Relaxed structures: amorphous SiO2/HfO2 with an oxide layer of 75% Mo and 25% Ga

Each slab has the added oxide between SiO2 below and HfO2 above. Learned potentials melted, quenched and relaxed it. DFT then relaxed only its middle, for up to 12 steps.

A slab (Ga2Hf24Mo6O117Si24), relaxed in r2SCAN:
173
Lattice="10.5 0 0 0 10.5 0 0 0 30" pbc="T T F"
O 1.002 2.716 5.141
O 2.104 0.169 5.204
O 2.278 7.878 5.163
O 9.487 4.816 5.258
O 1.642 5.239 5.27
O 3.65 2.209 5.406
O 10.461 9.365 5.465
Si 0.465 4.179 5.683
Si 1.547 9.244 5.745
Si 2.14 1.703 5.756
O 4.192 6.049 5.848
O 9.032 7.354 5.849
O 7.857 9.764 5.812
O 6.905 5.936 5.906
Si 2.596 6.413 5.868
O 5.622 3.816 6.005
Si 8.516 5.862 6.119
O 6.033 1.217 6.178
Si 9.152 8.893 6.277
Si 4.952 2.414 6.354
Si 5.515 5.344 6.521
Si 6.982 0.121 6.88
O 0.287 3.91 7.273
O 1.738 9.137 7.348
O 2.01 1.713 7.392
O 2.138 6.531 7.423
O 8.753 5.523 7.683
O 6.092 9.52 7.71
O 8.085 0.843 7.863
O 4.447 2.524 7.904
O 9.304 9.105 7.912
O 5.449 5.414 8.157
Si 2.284 7.912 8.245
O 3.814 0.083 8.272
Si 3.244 1.565 8.434
Si 9.769 4.477 8.373
O 3.886 8.082 8.494
Si 4.805 9.402 8.681
Si 8.951 10.378 8.883
O 8.861 3.362 9.125
O 0.171 5.213 9.477
O 1.323 7.866 9.517
O 10.287 0.379 9.71
Si 5.395 5.215 9.772
O 2.911 1.791 9.973
O 7.903 10.151 10.113
O 4.06 4.376 10.227
O 5.227 9.529 10.216
O 6.783 4.535 10.311
Si 8.108 3.614 10.55
O 5.189 6.643 10.55
O 7.599 2.186 11.123
Si 0.18 5.117 11.085
Si 1.226 7.819 11.12
Si 0.123 0.201 11.331
Si 7.792 0.598 11.443
O 9.283 4.333 11.485
O 1.614 4.471 11.502
Si 2.884 1.486 11.566
Si 3.235 4.335 11.649
O 0.24 6.642 11.643
O 2.759 7.628 11.563
O 0.614 9.198 11.655
O 1.314 1.174 11.835
Si 4.236 7.026 11.825
Si 5.132 9.783 11.799
O 3.839 0.255 12.048
O 9.248 0.473 12.162
O 6.505 0.034 12.265
O 3.404 2.846 12.292
O 3.902 5.565 12.521
O 4.979 8.317 12.533
O 0.634 0.483 14.725
O 9.514 6.106 15.097
O 3.629 6.494 15.278
O 0.906 8.252 15.33
O 4.926 1.697 15.375
O 8.112 2.212 15.503
O 3.352 9.703 15.486
Mo 1.455 10.009 15.813
O 6.406 9.977 15.791
O 8.818 8.823 16.002
Mo 4.826 0.183 16.101
Mo 9.925 7.393 16.094
O 6.017 5.294 16.448
O 2.502 1.345 16.532
Mo 4.669 6.456 16.603
O 1.686 4.02 16.721
O 5.51 8.005 16.939
Mo 8.208 2.111 17.165
O 8.045 6.928 17.386
Hf 7.384 8.857 17.439
O 0.712 10.172 17.357
Mo 2.481 2.785 17.531
O 9.747 2.919 17.644
O 0.154 6.856 17.646
O 8.004 0.411 17.664
O 4.162 3.329 17.81
Ga 7.393 5.28 17.822
O 4.825 0.317 17.907
O 7.038 3.362 17.932
O 3.828 6.246 18.202
O 1.56 2.37 19.139
O 8.846 5.083 19.219
O 8.814 8.787 19.225
O 6.261 5.364 19.391
O 6.254 8.633 19.416
Hf 5.321 3.31 19.533
Hf 10.196 3.463 19.606
O 0.89 5.175 19.603
Hf 10.206 6.933 19.631
O 3.757 8.742 19.591
O 6.487 1.532 19.712
O 0.788 8.708 19.691
O 9.566 1.466 19.842
Hf 4.811 6.973 19.86
Ga 10.04 10.142 19.947
Hf 4.918 10.467 19.958
O 3.993 1.863 20.118
O 3.904 4.563 20.358
Hf 7.596 5.161 21.023
Hf 7.561 8.616 21.008
Hf 2.293 8.692 21.03
Hf 2.236 1.58 21.071
Hf 7.87 1.579 21.114
Hf 2.226 5.228 21.099
O 8.725 6.897 21.081
O 8.827 3.467 21.163
O 3.398 6.938 21.258
O 0.936 0.041 21.397
O 6.273 3.509 21.434
O 8.741 10.222 21.385
O 3.412 10.396 21.385
O 1.167 3.363 21.498
O 0.915 6.915 21.486
O 6.183 6.901 21.492
O 6.202 10.269 21.538
O 2.124 1.661 23.167
O 7.371 1.657 23.155
O 2.127 5.158 23.174
O 7.374 5.163 23.157
O 2.124 8.653 23.167
O 7.372 8.655 23.162
O 4.844 1.649 23.355
O 10.1 1.659 23.357
O 4.85 5.152 23.364
O 10.101 5.156 23.361
O 4.848 8.65 23.361
O 10.099 8.657 23.355
Hf 5.961 3.401 23.639
Hf 5.967 6.902 23.649
Hf 0.716 10.406 23.646
Hf 5.962 10.402 23.644
Hf 0.718 3.407 23.655
Hf 0.718 6.907 23.652
Hf 8.627 1.656 24.741
Hf 8.628 5.156 24.744
Hf 8.63 8.656 24.744
Hf 3.38 1.648 24.752
Hf 3.383 5.149 24.757
Hf 3.38 8.648 24.752
O 2.088 3.401 25.13
O 7.336 3.408 25.106
O 2.088 6.908 25.129
O 7.337 6.907 25.123
O 2.088 10.405 25.118
O 7.336 10.412 25.113
O 4.532 3.396 25.174
O 9.776 3.405 25.176
O 4.532 6.898 25.179
O 9.777 6.908 25.17
O 4.531 10.398 25.177
O 9.777 10.406 25.169

A slab (Ga2Hf24Mo6O117Si24), relaxed in r2SCAN:
173
Lattice="10.5 0 0 0 10.5 0 0 0 30" pbc="T T F"
O 3.56 4.599 5.034
O 1.228 3.155 5.237
O 6.222 5.467 5.288
O 5.62 2.829 5.36
O 1.014 5.761 5.387
O 0.452 0.403 5.632
O 6.392 0.08 5.745
Si 5.069 4.354 5.681
Si 2.032 4.522 5.686
O 8.871 6.285 5.702
O 6.923 8.059 5.809
O 0.21 8.219 5.892
Si 7.275 6.494 6.043
Si 0.953 1.858 6.198
Si 10.4 6.647 6.188
Si 6.131 1.59 6.312
Si 7.186 9.444 6.624
Si 10.399 9.663 6.564
O 8.786 9.761 6.735
O 2.431 1.623 6.807
O 7.603 1.926 6.872
O 10.278 2.245 7.252
O 4.848 4.446 7.287
O 2.263 4.556 7.298
O 5.017 1.381 7.466
O 8.531 4.134 7.627
O 7.056 6.276 7.635
Si 8.781 2.547 7.759
O 0.083 6.417 7.798
Si 3.51 1.493 8
O 0.661 9.747 8.01
O 6.623 9.384 8.159
Si 3.548 4.322 8.257
Si 7.683 5.137 8.566
O 3.064 0.186 8.809
O 3.448 2.837 8.904
O 8.512 2.117 9.279
Si 1.585 10.163 9.284
Si 10.282 6.329 9.374
O 3.797 5.327 9.468
O 6.683 4.456 9.605
O 8.791 5.776 9.55
Si 6.806 9.529 9.734
O 6.547 0.562 10.099
O 0.757 0.78 10.131
O 2.005 8.869 10.147
O 8.338 9.234 10.149
O 0.917 5.496 10.154
O 10.209 7.676 10.271
Si 7.698 1.576 10.579
O 5.894 8.633 10.738
Si 3.973 5.553 11.061
Si 6.738 4.223 11.226
O 3.819 7.176 11.16
Si 9.08 8.278 11.218
O 10.213 3.085 11.276
Si 10.465 1.462 11.392
O 6.77 2.62 11.393
O 8.893 0.946 11.48
Si 2.591 8.182 11.472
O 5.362 4.963 11.673
Si 1.29 5.669 11.749
O 7.857 7.33 11.808
O 2.715 4.893 11.855
O 8.087 4.633 12.035
O 1.511 7.225 12.184
Si 9.527 3.984 12.48
O 2.999 9.422 12.466
Mo 6.407 8.253 12.558
O 9.677 8.922 12.584
O 0.784 1.167 12.735
O 0.074 5.211 12.681
O 5.684 10.105 12.856
O 5.358 7.193 13.285
Mo 4.067 0.04 13.486
O 3.896 1.819 13.498
O 9.494 3.136 13.839
O 7.482 8.704 13.982
Si 9.029 9.255 14.063
O 9.055 0.291 14.4
Hf 0.038 1.603 14.557
O 3.443 4.841 14.657
Ga 3.411 3.076 14.825
O 4 10.012 15.068
O 1.075 10.123 15.222
O 1.769 2.464 15.342
O 1.87 7.316 15.322
O 9.649 8.367 15.307
O 6.073 4.247 15.659
Ga 2.958 5.808 16.07
Mo 1.07 8.629 16.139
O 4.202 2.57 16.47
O 10.19 1.984 16.587
O 7.698 9.717 16.791
O 7.052 1.926 16.866
O 7.548 6.835 16.941
O 4.072 7.024 16.854
Mo 5.758 3.361 17.048
O 1.845 4.896 17.228
Mo 8.526 8.216 17.228
Hf 1.422 2.934 17.378
O 2.374 9.078 17.375
O 10.487 7.968 17.53
O 5.112 9.489 17.659
Hf 8.789 2.668 17.783
O 7.577 4.232 17.846
Mo 3.891 8.303 18.182
O 5.011 4.57 18.255
Hf 6.639 0.238 18.439
O 10.372 3.751 18.499
O 2.237 2.019 18.858
O 8.598 1.106 18.993
O 5.721 1.882 18.99
O 2.501 6.765 18.971
O 8.311 8.405 18.953
Hf 7.192 5.687 19.179
O 5.467 6.981 19.179
Hf 0.744 5.678 19.252
O 9.182 6.098 19.336
Hf 3.859 5.469 19.842
O 3.865 8.848 19.879
O 6.435 9.752 20.113
O 1.939 4.467 20.169
O 6.756 4.321 20.447
O 9.827 9.535 20.697
Hf 2.442 2.5 20.807
Hf 9.277 7.683 20.845
Hf 9.312 0.851 20.887
Hf 5.77 2.607 20.903
O 4.12 3.79 20.863
Hf 5.573 8.152 20.936
O 0.412 6.62 21.117
O 7.355 7.014 21.174
O 0.583 1.611 21.288
O 4.033 1.39 21.359
O 7.471 1.473 21.415
O 4.215 6.622 21.386
O 2.254 2.719 23.012
O 5.757 2.722 23.009
O 9.248 2.725 23.013
O 2.27 7.968 23.005
O 5.763 7.971 23.005
O 9.256 7.973 23.011
O 2.259 0.193 23.201
O 5.763 0.196 23.2
O 9.261 0.195 23.203
O 2.262 5.441 23.204
O 5.762 5.443 23.207
O 9.262 5.446 23.214
Hf 0.51 1.308 23.494
Hf 4.011 1.31 23.489
Hf 7.511 1.314 23.492
Hf 0.515 6.556 23.494
Hf 4.014 6.559 23.491
Hf 7.511 6.562 23.497
Hf 2.26 3.972 24.597
Hf 5.759 3.973 24.597
Hf 9.258 3.973 24.601
Hf 2.265 9.221 24.59
Hf 5.763 9.224 24.589
Hf 9.262 9.225 24.594
O 0.504 2.676 24.967
O 4.009 2.679 24.964
O 7.503 2.68 24.97
O 0.514 5.119 25.027
O 4.008 5.122 25.022
O 7.509 5.123 25.026
O 0.519 7.927 24.961
O 4.018 7.929 24.962
O 7.508 7.931 24.969
O 0.512 10.368 25.02
O 4.012 10.372 25.014
O 7.514 10.374 25.017

A slab (Ga2Hf24Mo6O117Si24), relaxed in r2SCAN:
173
Lattice="10.5 0 0 0 10.5 0 0 0 30" pbc="T T F"
O 8.038 7.598 5.188
O 9.515 9.741 5.211
O 1.297 8.131 5.274
O 1.598 0.231 5.438
O 1.614 5.299 5.391
O 8.597 4.931 5.574
O 2.584 2.646 5.688
O 6.602 9.758 5.667
Si 8.099 9.102 5.818
Si 0.568 9.525 5.771
O 4.185 0.449 6.149
Si 1.216 6.733 6.114
O 0.085 3.268 6.186
Si 1.607 3.85 6.196
Si 8.619 6.443 6.152
Si 2.69 1.112 6.271
Si 9.147 3.828 6.649
O 10.165 6.702 6.554
O 7.977 2.748 6.815
Si 5.559 10.349 6.807
O 2.138 6.81 7.45
O 8.351 9.051 7.43
O 0.426 9.484 7.398
O 7.773 6.522 7.525
O 6.371 1.012 7.554
O 2.039 4.202 7.714
O 2.243 1.185 7.84
O 9.152 0.88 8.015
Si 7.746 1.691 8.011
O 5.19 9.317 8.039
O 9.245 4.48 8.158
Si 9.56 9.828 8.185
Si 2.451 5.575 8.462
Si 8.066 5.465 8.705
O 4.051 5.562 8.708
O 6.657 4.666 8.785
Si 2.258 0.793 9.383
Si 4.679 9.816 9.527
O 3.046 9.863 9.541
Si 5.288 4.975 9.582
O 7.625 1.963 9.677
O 1.394 5.783 9.674
O 9.645 9.322 9.754
O 0.748 0.696 9.866
O 5.056 0.854 9.937
O 8.518 6.072 10.078
O 4.861 3.572 10.167
O 2.818 2.012 10.275
O 5.333 8.747 10.546
Si 4.363 2.153 10.716
O 5.641 6.085 10.705
Si 10.363 10.318 10.864
Si 1.154 6.302 11.162
Si 7.829 1.516 11.27
Si 5.829 7.507 11.44
O 9.256 0.766 11.513
O 2.496 7.116 11.541
Si 8.677 6.633 11.554
O 10.266 7.077 11.552
O 7.428 7.652 11.822
O 6.758 0.536 11.961
O 0.833 9.722 12.045
O 1.158 4.928 12.079
O 8.052 2.917 12.154
O 4.599 2.22 12.296
O 3.459 10.356 12.435
O 8.529 5.466 12.654
O 4.841 7.453 12.741
Ga 5.166 0.581 12.887
Si 3.262 7.2 12.982
Si 2.116 9.81 13.064
Si 8.648 3.963 13.201
O 10.172 3.752 13.757
O 2.894 5.802 13.755
O 2.465 8.371 13.768
Mo 1.25 4.829 13.922
O 6.319 1.814 14.292
O 1.548 0.157 14.413
O 5.173 10.07 14.524
O 7.784 3.987 14.629
O 0.446 6.213 14.662
O 2.092 3.579 14.899
O 4.934 6.995 15.396
Mo 6.501 3.001 15.469
O 9.665 0.83 15.621
O 4.934 3.972 15.565
Mo 0.662 0.231 16.035
O 0.507 8.761 15.97
O 8.69 6.988 16.063
Mo 5.009 10.146 16.285
O 4.482 1.477 16.369
Hf 3.242 3.061 16.482
Mo 10.306 7.107 16.451
O 3.613 9.269 16.645
Mo 4.934 5.916 16.681
O 1.657 1.697 16.762
O 6.428 9.141 16.829
O 7.096 2.113 16.889
O 6.584 5.195 16.942
O 3.248 5.141 17.023
O 0.512 5.539 17.094
O 0.431 10.371 17.931
O 5.031 6.914 18.211
O 10.232 7.684 18.25
O 2.827 3.241 18.541
O 5.438 0.169 18.55
O 5.503 3.501 18.742
O 0.369 3.392 18.848
O 8.055 3.583 18.791
Hf 1.514 5.09 18.804
O 2.365 7.068 18.829
O 7.665 7.06 18.839
O 8.014 0.061 18.945
Hf 6.759 8.954 18.869
O 2.673 10.464 18.899
Hf 1.397 1.625 18.963
Hf 6.76 1.814 19.035
Hf 6.783 5.169 19.056
Hf 1.392 8.837 19.073
O 10.495 5.533 20.054
Hf 4.14 0.018 20.237
O 10.345 1.425 20.226
Hf 4.124 3.472 20.238
Hf 9.383 3.461 20.237
Hf 3.956 7.016 20.181
Hf 9.211 7.13 20.187
O 5.201 8.687 20.174
O 5.234 5.382 20.383
O 10.451 8.915 20.421
Ga 9.216 10.432 20.423
O 5.242 1.738 20.507
O 2.723 5.155 20.566
O 2.667 1.831 20.659
O 7.91 1.96 20.729
O 8.048 5.288 20.705
O 2.717 8.744 20.72
O 7.927 8.781 20.711
O 3.857 0.036 22.338
O 9.108 0.036 22.343
O 3.855 3.536 22.34
O 9.107 3.535 22.344
O 3.858 7.036 22.337
O 9.109 7.035 22.343
O 1.329 0.036 22.531
O 6.58 0.036 22.535
O 1.327 3.537 22.535
O 6.577 3.534 22.534
O 1.329 7.036 22.534
O 6.582 7.035 22.534
Hf 2.443 1.787 22.822
Hf 7.695 1.786 22.827
Hf 2.443 5.287 22.821
Hf 7.694 5.284 22.825
Hf 2.445 8.786 22.819
Hf 7.696 8.785 22.824
Hf 5.108 0.034 23.924
Hf 10.36 0.034 23.926
Hf 5.106 3.533 23.925
Hf 10.358 3.535 23.928
Hf 5.108 7.034 23.922
Hf 10.358 7.035 23.927
O 1.006 1.784 24.348
O 3.812 1.787 24.297
O 9.064 1.788 24.302
O 1.005 5.286 24.349
O 3.811 5.29 24.295
O 6.253 5.283 24.347
O 9.062 5.287 24.301
O 1.006 8.786 24.347
O 3.813 8.789 24.294
O 6.254 8.784 24.347
O 9.063 8.788 24.3
O 6.254 1.785 24.352

A slab (Ga2Hf24Mo6O117Si24), relaxed in r2SCAN:
173
Lattice="10.5 0 0 0 10.5 0 0 0 30" pbc="T T F"
O 3.55 8.438 5.13
O 6.117 7.909 5.192
O 0.806 8.001 5.325
O 8.722 7.001 5.363
O 2.307 5.9 5.571
O 5.354 0.035 5.789
O 6.654 5.325 5.832
Si 2.321 7.546 5.752
Si 4.986 8.916 5.817
Si 7.18 6.887 5.922
O 6.625 2.439 6.194
Si 10.06 7.42 6.229
Si 6.469 0.862 6.714
O 7.717 10.283 6.658
O 0.992 3.598 6.765
Si 6.401 3.985 6.775
Si 1.484 5.181 6.82
O 0.138 6.085 6.989
O 4.889 4.062 7.345
O 9.618 8.591 7.28
O 7.299 7.582 7.408
O 2.421 7.739 7.367
O 4.834 8.659 7.423
Si 8.091 9.01 7.645
O 7.447 4.266 7.974
O 2.571 5.163 8.046
Si 1.266 2.675 8.1
O 0.709 1.144 8.213
Si 3.432 8.661 8.217
O 2.777 10.134 8.21
O 6.251 1.048 8.339
O 2.889 2.609 8.291
Si 3.678 4.028 8.411
Si 1.404 10.441 8.995
O 7.661 9.412 9.126
O 0.692 3.401 9.435
Si 7.478 4.73 9.524
Si 6.798 0.186 9.632
O 3.599 8.032 9.656
O 4 4.227 9.97
O 6.149 5.516 9.964
O 8.655 5.717 10.114
O 0.919 9.741 10.245
O 7.545 3.33 10.279
O 5.481 10.286 10.474
O 7.871 0.87 10.605
Si 4.954 5.079 10.978
Si 0.689 3.277 11.06
Si 3.379 7.687 11.21
Si 8.227 2.279 11.265
O 9.796 2.558 11.427
O 4.326 6.442 11.555
O 1.899 7.218 11.566
O 1.836 2.338 11.681
O 0.88 4.746 11.674
Si 8.629 6.136 11.692
Si 4.77 10.277 11.919
O 3.828 8.99 12.053
O 4.002 1.143 12.219
O 5.386 4.224 12.238
O 9.975 6.834 12.202
O 7.495 7.228 12.198
Si 0.962 6.2 12.376
O 8.302 4.828 12.573
O 7.572 2.336 12.739
Si 2.785 1.957 12.937
O 5.943 10.142 13.069
Si 7.908 3.672 13.636
O 3.278 3.233 13.784
O 1.361 6.053 13.927
O 2.004 0.943 13.953
Ga 4.942 3.917 13.982
Mo 7.362 7.461 14.049
O 5.732 7.244 14.384
O 9.208 3.347 14.53
O 2.056 8.848 14.479
O 7.736 9.094 14.548
O 6.66 3.975 14.597
Mo 6.289 0.368 14.739
O 5.241 1.697 14.698
O 8.394 6.31 15.038
Si 1.721 10.302 15.032
Ga 1.632 7.264 15.206
O 7.787 1.132 15.27
O 4.634 5.176 15.633
O 0.232 10.363 15.681
O 5.489 9.988 16.133
Hf 9.237 2.333 16.192
O 0.81 2.305 16.258
O 2.829 10.482 16.335
O 0.636 5.013 16.611
O 0.355 7.571 16.591
O 2.803 6.934 16.665
Hf 9.234 6.046 16.889
O 8.404 8.041 16.985
O 3.176 3.881 17.212
O 8.717 3.926 17.24
Mo 4.412 5.905 17.187
O 5.497 7.319 17.224
Hf 9.733 9.484 17.18
Mo 1.479 3.605 17.277
O 8.869 0.809 17.59
Mo 4.168 10.284 17.566
O 4.122 1.291 18.354
O 7.8 6.048 18.351
Hf 1.647 7.404 18.401
O 5.377 5.007 18.479
Hf 7.046 7.965 18.543
O 0.589 9.156 18.614
O 5.858 9.759 18.639
O 10.494 6.14 18.75
O 3.384 9.117 18.7
O 6.409 2.375 18.928
O 1.04 3.033 18.901
O 3.256 6.197 18.932
Hf 7.484 4.153 19.179
O 8.529 9.351 19.209
Hf 7.72 0.851 19.442
O 8.837 2.607 19.707
O 6.042 7.477 20.17
O 0.95 0.528 20.528
Hf 5.015 2.358 20.535
Hf 4.676 5.812 20.476
O 1.062 7.46 20.528
Hf 10.231 9.35 20.534
Hf 0.134 2.243 20.609
O 8.794 4.992 20.602
Hf 4.786 9.412 20.57
O 6.218 4.206 20.736
Mo 10.367 5.948 20.66
O 6.253 0.602 20.81
O 0.801 4.447 20.948
O 9.038 0.581 21.033
O 3.769 0.653 21.006
O 3.722 4.021 20.969
O 9.15 7.57 21.074
O 3.754 7.702 21.091
O 4.891 2.415 22.666
O 10.14 2.413 22.665
O 4.892 5.904 22.665
O 10.141 5.91 22.664
O 4.895 9.405 22.66
O 10.147 9.407 22.664
O 2.361 2.408 22.856
O 7.612 2.41 22.859
O 2.363 5.907 22.856
O 7.613 5.907 22.861
O 2.367 9.408 22.863
O 7.618 9.406 22.853
Hf 3.478 0.659 23.145
Hf 8.73 0.66 23.141
Hf 3.482 4.159 23.147
Hf 8.731 4.159 23.147
Hf 3.482 7.657 23.143
Hf 8.733 7.657 23.147
Hf 0.893 2.408 24.25
Hf 6.146 9.405 24.245
Hf 6.144 2.408 24.252
Hf 0.895 5.907 24.25
Hf 6.144 5.906 24.253
Hf 0.894 9.407 24.252
O 4.847 0.66 24.616
O 10.095 0.662 24.618
O 4.848 4.165 24.626
O 10.099 4.165 24.623
O 4.851 7.658 24.615
O 10.101 7.66 24.622
O 2.038 0.659 24.674
O 7.288 0.655 24.666
O 2.042 4.155 24.673
O 7.292 4.154 24.677
O 2.043 7.655 24.673
O 7.293 7.659 24.673

A slab (Ga2Hf24Mo6O117Si24), relaxed in r2SCAN:
173
Lattice="10.5 0 0 0 10.5 0 0 0 30" pbc="T T F"
O 10.174 3.996 5.121
O 0.719 6.55 5.189
O 10.313 9.225 5.282
O 7.575 3.194 5.423
O 9.475 1.37 5.512
O 2.319 4.42 5.499
O 6.128 1.006 5.599
Si 9.132 2.937 5.829
O 4.923 3.544 5.774
Si 0.816 5 5.753
Si 0.765 8.012 5.892
O 4.152 6.164 6.042
O 2.261 8.677 5.952
Si 6.217 2.586 6.1
Si 10.264 0.127 6.166
O 5.412 8.695 6.176
Si 3.755 4.588 6.272
O 3.888 0.28 6.352
O 1.303 0.606 6.382
Si 5.433 10.312 6.493
Si 2.505 10.096 6.755
Si 4.936 7.294 6.918
O 9.269 3.171 7.433
O 0.504 5.069 7.351
O 6.242 6.45 7.365
O 0.287 7.834 7.437
O 9.679 10.195 7.629
O 6.409 2.52 7.725
O 3.454 4.271 7.836
O 8.171 8.088 7.786
O 6.099 10.469 7.976
Si 9.75 4.507 8.219
O 4.032 7.667 8.222
Si 9.619 8.668 8.187
O 8.523 5.543 8.345
O 2.544 9.824 8.347
Si 7.463 6.754 8.358
Si 6.594 1.3 8.786
O 8.13 1.086 9.272
Si 3.316 8.718 9.278
Si 3.234 4.033 9.427
O 10.196 4.287 9.736
O 2.471 2.61 9.846
O 6.85 7.06 9.802
O 9.78 8.456 9.758
O 2.191 5.178 9.89
O 5.742 1.721 10.072
O 4.597 4.317 10.285
O 2.248 8.006 10.273
O 4.385 9.479 10.26
O 10.463 1.577 10.538
Si 8.918 1.132 10.696
Si 0.841 4.871 10.717
Si 1.394 2.209 11.056
Si 9.401 8.707 11.309
O 0.486 6.273 11.396
Si 6.867 7.07 11.402
O 8.79 10.182 11.413
Si 6.321 1.778 11.59
O 7.934 2.042 11.633
Si 1.44 7.584 11.622
O 1.063 3.652 11.76
Si 5.163 4.5 11.812
Si 4.971 9.523 11.786
O 6.408 5.583 11.88
O 8.35 7.585 11.869
O 5.817 8.152 11.972
O 5.924 0.308 12.144
O 2.027 1.202 12.112
O 0.331 8.702 12.067
O 5.662 3.038 12.334
O 4.009 4.925 12.832
O 2.364 7.399 12.889
O 3.844 9.539 12.919
Ga 2.603 0.184 13.418
Ga 3.495 6.362 13.73
O 5.004 7.192 14.475
O 9.317 10.174 14.469
O 1.136 3.233 14.565
O 3.674 1.297 14.662
O 1.615 10.011 14.859
O 2.369 5.747 15.142
O 5.638 2.893 15.746
Mo 1.671 4.246 15.788
Mo 6.206 7.28 15.79
O 7.657 8.499 15.848
O 8.299 3.439 16.081
O 6.768 5.722 16.075
Mo 8.968 9.882 16.061
Mo 3.829 1.682 16.341
O 7.709 0.725 16.467
O 10.357 8.442 16.497
Mo 1.474 9.393 16.547
O 3.145 3.406 16.599
O 2.627 8.188 16.607
Mo 7.073 2.471 16.663
O 10.281 0.421 16.923
O 0.345 4.422 16.938
O 2.55 0.651 16.987
O 5.211 0.803 17.108
O 5.242 7.723 17.163
O 6.638 2.907 18.417
O 1.217 9.447 18.587
O 1.188 2.483 18.804
O 9.186 2.471 18.817
O 1.147 6.058 18.846
O 4.084 2.449 18.926
O 3.908 5.908 18.945
O 6.383 5.944 18.931
O 9.165 6.017 18.878
O 6.389 9.413 18.924
O 9.159 9.449 18.86
O 3.9 9.419 18.973
Hf 10.438 0.805 19.056
Hf 0.023 4.274 19.059
Hf 5.12 0.525 19.189
Hf 10.394 7.69 19.157
Hf 5.171 4.303 19.288
Hf 5.229 7.676 19.263
Hf 2.55 2.461 20.347
O 6.686 0.889 20.414
Hf 7.901 2.532 20.38
Hf 2.504 6.004 20.379
Hf 7.811 5.964 20.381
Hf 2.509 9.461 20.404
Hf 7.813 9.488 20.367
O 1.397 0.679 20.515
O 1.426 4.226 20.559
O 1.343 7.798 20.602
O 6.641 4.149 20.67
O 6.696 7.713 20.696
O 9.202 0.748 20.794
O 9.215 4.226 20.787
O 9.196 7.732 20.821
O 3.909 0.701 20.854
O 3.919 4.203 20.869
O 3.897 7.694 20.865
O 2.786 2.481 22.507
O 8.037 2.483 22.512
O 2.777 5.967 22.51
O 8.027 5.967 22.512
O 2.784 9.471 22.509
O 8.036 9.471 22.51
O 0.06 2.473 22.702
O 5.311 2.476 22.704
O 0.054 5.969 22.706
O 5.303 5.975 22.711
O 0.06 9.468 22.698
O 5.306 9.472 22.705
Hf 4.196 0.726 22.993
Hf 9.447 0.72 22.992
Hf 4.19 4.224 22.997
Hf 9.437 4.22 22.997
Hf 4.19 7.722 22.997
Hf 9.442 7.718 22.994
Hf 1.528 2.472 24.09
Hf 6.779 2.475 24.094
Hf 1.523 5.968 24.093
Hf 6.774 5.973 24.097
Hf 1.526 9.468 24.089
Hf 6.777 9.472 24.091
O 0.379 0.718 24.517
O 2.818 0.724 24.458
O 5.63 0.724 24.52
O 8.07 0.725 24.458
O 0.372 4.219 24.523
O 2.814 4.221 24.468
O 5.623 4.224 24.526
O 8.064 4.224 24.473
O 0.375 7.721 24.522
O 2.815 7.72 24.465
O 5.625 7.727 24.527
O 8.067 7.72 24.463
